Relaxed surfaces of Y3PdSn3 (C2/m)

Miller indices refer to the conventional cell with roughly a = 11.2 Å, b = 4.5 Å, c = 14.8 Å, beta = 108.9°. A slab's termination, or an adsorbate's site, needn't be the most stable one. Unless it was free, the lattice is the bulk crystal's, which may come from another functional.

A (010) slab (8 Pd, 24 Sn and 24 Y atoms), relaxed in RPBE:
56
Lattice="11.3264 0 0 -4.8766 14.1664 0 0 0 22.1685" pbc="T T F"
Sn 1.739 6.569 7.249
Sn 4.711 7.598 7.249
Sn 6.661 1.094 7.501
Sn -0.211 13.072 7.501
Sn 4.898 3.408 7.596
Sn 1.551 10.758 7.596
Pd 6.606 5.567 7.729
Pd -0.156 8.6 7.729
Y 9.823 1.207 7.807
Y -1.403 5.536 7.78
Y 7.853 8.631 7.78
Y -3.373 12.96 7.807
Y 1.67 3.416 7.923
Y 4.779 10.751 7.923
Y 4.203 5.505 9.832
Pd 0.938 5.571 9.798
Pd 5.511 8.595 9.798
Y 2.247 8.661 9.832
Sn 1.144 1.055 9.915
Y 4.232 1.11 9.933
Y 2.217 13.057 9.933
Sn 5.306 13.112 9.915
Y 7.26 3.217 9.964
Sn -0.878 3.4 10.002
Sn 7.555 6.414 10.001
Sn -1.105 7.753 10.001
Sn 7.328 10.766 10.002
Y -0.81 10.949 9.964
Y 9.896 1.11 12.236
Y 1.597 3.217 12.204
Sn 4.785 3.4 12.167
Sn 1.892 6.414 12.167
Sn 4.558 7.753 12.167
Sn 1.664 10.766 12.167
Y 4.853 10.949 12.204
Y -3.446 13.057 12.236
Sn 6.807 1.055 12.253
Y -1.46 5.505 12.337
Y 7.91 8.661 12.337
Sn -0.357 13.112 12.253
Pd 6.602 5.571 12.371
Pd -0.152 8.595 12.371
Y 7.334 3.416 14.245
Y -0.884 10.751 14.245
Y 4.16 1.207 14.361
Y 4.26 5.536 14.388
Pd 0.942 5.567 14.439
Y 2.19 8.631 14.388
Pd 5.507 8.6 14.439
Y 2.29 12.96 14.361
Sn -0.765 3.408 14.572
Sn 7.215 10.758 14.572
Sn 0.997 1.094 14.668
Sn 5.452 13.072 14.668
Sn 7.402 6.569 14.919
Sn -0.952 7.598 14.919

A (010) slab with S added as an adsorbate (8 Pd, 1 S, 24 Sn and 24 Y atoms), relaxed in RPBE with the first 28 atoms held:
57
Lattice="11.3264 0 0 -4.8766 14.1664 0 0 0 22.1685" pbc="T T F"
Sn 1.739 6.569 5.999
Sn 4.711 7.598 5.999
Sn 6.661 1.094 6.251
Sn 4.898 3.408 6.346
Sn 1.551 10.758 6.346
Sn -0.211 13.072 6.251
Y -1.403 5.536 6.53
Pd 6.606 5.567 6.479
Pd -0.156 8.6 6.479
Y 7.853 8.631 6.53
Y 9.823 1.207 6.557
Y -3.373 12.96 6.557
Y 1.67 3.416 6.673
Y 4.779 10.751 6.673
Pd 0.938 5.571 8.548
Pd 5.511 8.595 8.548
Y 4.203 5.505 8.582
Y 2.247 8.661 8.582
Sn 1.144 1.055 8.665
Y 4.232 1.11 8.683
Y 7.26 3.217 8.714
Y -0.81 10.949 8.714
Y 2.217 13.057 8.683
Sn 5.306 13.112 8.665
Sn -0.878 3.4 8.752
Sn 7.555 6.414 8.751
Sn -1.105 7.753 8.751
Sn 7.328 10.766 8.752
Sn 1.922 6.396 10.904
Sn 4.579 7.77 10.915
Y 4.87 10.948 10.945
Sn -0.352 13.085 10.896
Sn 6.799 1.059 11.043
Y 9.891 1.122 10.974
Y 1.592 3.215 10.953
Sn 4.746 3.377 11.006
Sn 1.646 10.762 10.971
Y -3.439 13.057 10.963
Y -1.427 5.547 11.088
Pd 6.585 5.587 11.118
Pd -0.117 8.601 11.106
Y 7.967 8.692 11.096
Y 7.38 3.501 12.928
Y 4.278 5.619 13.143
Y 2.157 8.589 13.146
Y 2.328 12.947 13.111
Y 4.146 0.906 13.208
Pd 0.873 5.701 13.176
Pd 5.465 8.636 13.209
Y -0.876 11.022 13.214
Sn -0.745 3.45 13.304
Sn 7.23 10.77 13.302
Sn 0.973 1.106 13.389
Sn 5.493 13.086 13.406
Sn -0.999 7.765 13.647
Sn 7.395 6.634 13.675
S 0.233 13.082 14.713

A (010) slab with S added as an adsorbate (8 Pd, 1 S, 24 Sn and 24 Y atoms), relaxed in RPBE with the first 28 atoms held:
57
Lattice="11.3264 0 0 -4.8766 14.1664 0 0 0 22.1685" pbc="T T F"
Sn 1.739 6.569 5.999
Sn 4.711 7.598 5.999
Sn 6.661 1.094 6.251
Sn 4.898 3.408 6.346
Sn 1.551 10.758 6.346
Sn -0.211 13.072 6.251
Y -1.403 5.536 6.53
Pd 6.606 5.567 6.479
Pd -0.156 8.6 6.479
Y 7.853 8.631 6.53
Y 9.823 1.207 6.557
Y -3.373 12.96 6.557
Y 1.67 3.416 6.673
Y 4.779 10.751 6.673
Pd 0.938 5.571 8.548
Pd 5.511 8.595 8.548
Y 4.203 5.505 8.582
Y 2.247 8.661 8.582
Sn 1.144 1.055 8.665
Y 4.232 1.11 8.683
Y 7.26 3.217 8.714
Y -0.81 10.949 8.714
Y 2.217 13.057 8.683
Sn 5.306 13.112 8.665
Sn -0.878 3.4 8.752
Sn 7.555 6.414 8.751
Sn -1.105 7.753 8.751
Sn 7.328 10.766 8.752
Y 1.589 3.219 10.945
Sn 1.894 6.402 10.908
Sn 4.556 7.765 10.908
Y 4.861 10.948 10.945
Sn 6.807 1.066 10.974
Y 9.89 1.118 10.956
Sn 4.771 3.401 10.972
Sn 1.679 10.766 10.972
Y -3.44 13.048 10.956
Sn -0.357 13.1 10.974
Y -1.454 5.516 11.092
Pd 6.608 5.554 11.125
Pd -0.158 8.612 11.125
Y 7.903 8.65 11.092
Y 7.359 3.412 12.987
Y -0.909 10.754 12.987
Y 4.294 5.608 13.141
Y 2.156 8.559 13.141
Y 4.157 1.103 13.178
Pd 0.941 5.599 13.196
Pd 5.509 8.567 13.196
Y 2.293 13.063 13.178
Sn -0.763 3.419 13.313
Sn 7.213 10.747 13.313
Sn 0.958 1.092 13.38
Sn 5.492 13.074 13.38
Sn 7.426 6.547 13.681
Sn -0.976 7.62 13.681
S 5.663 0 14.928
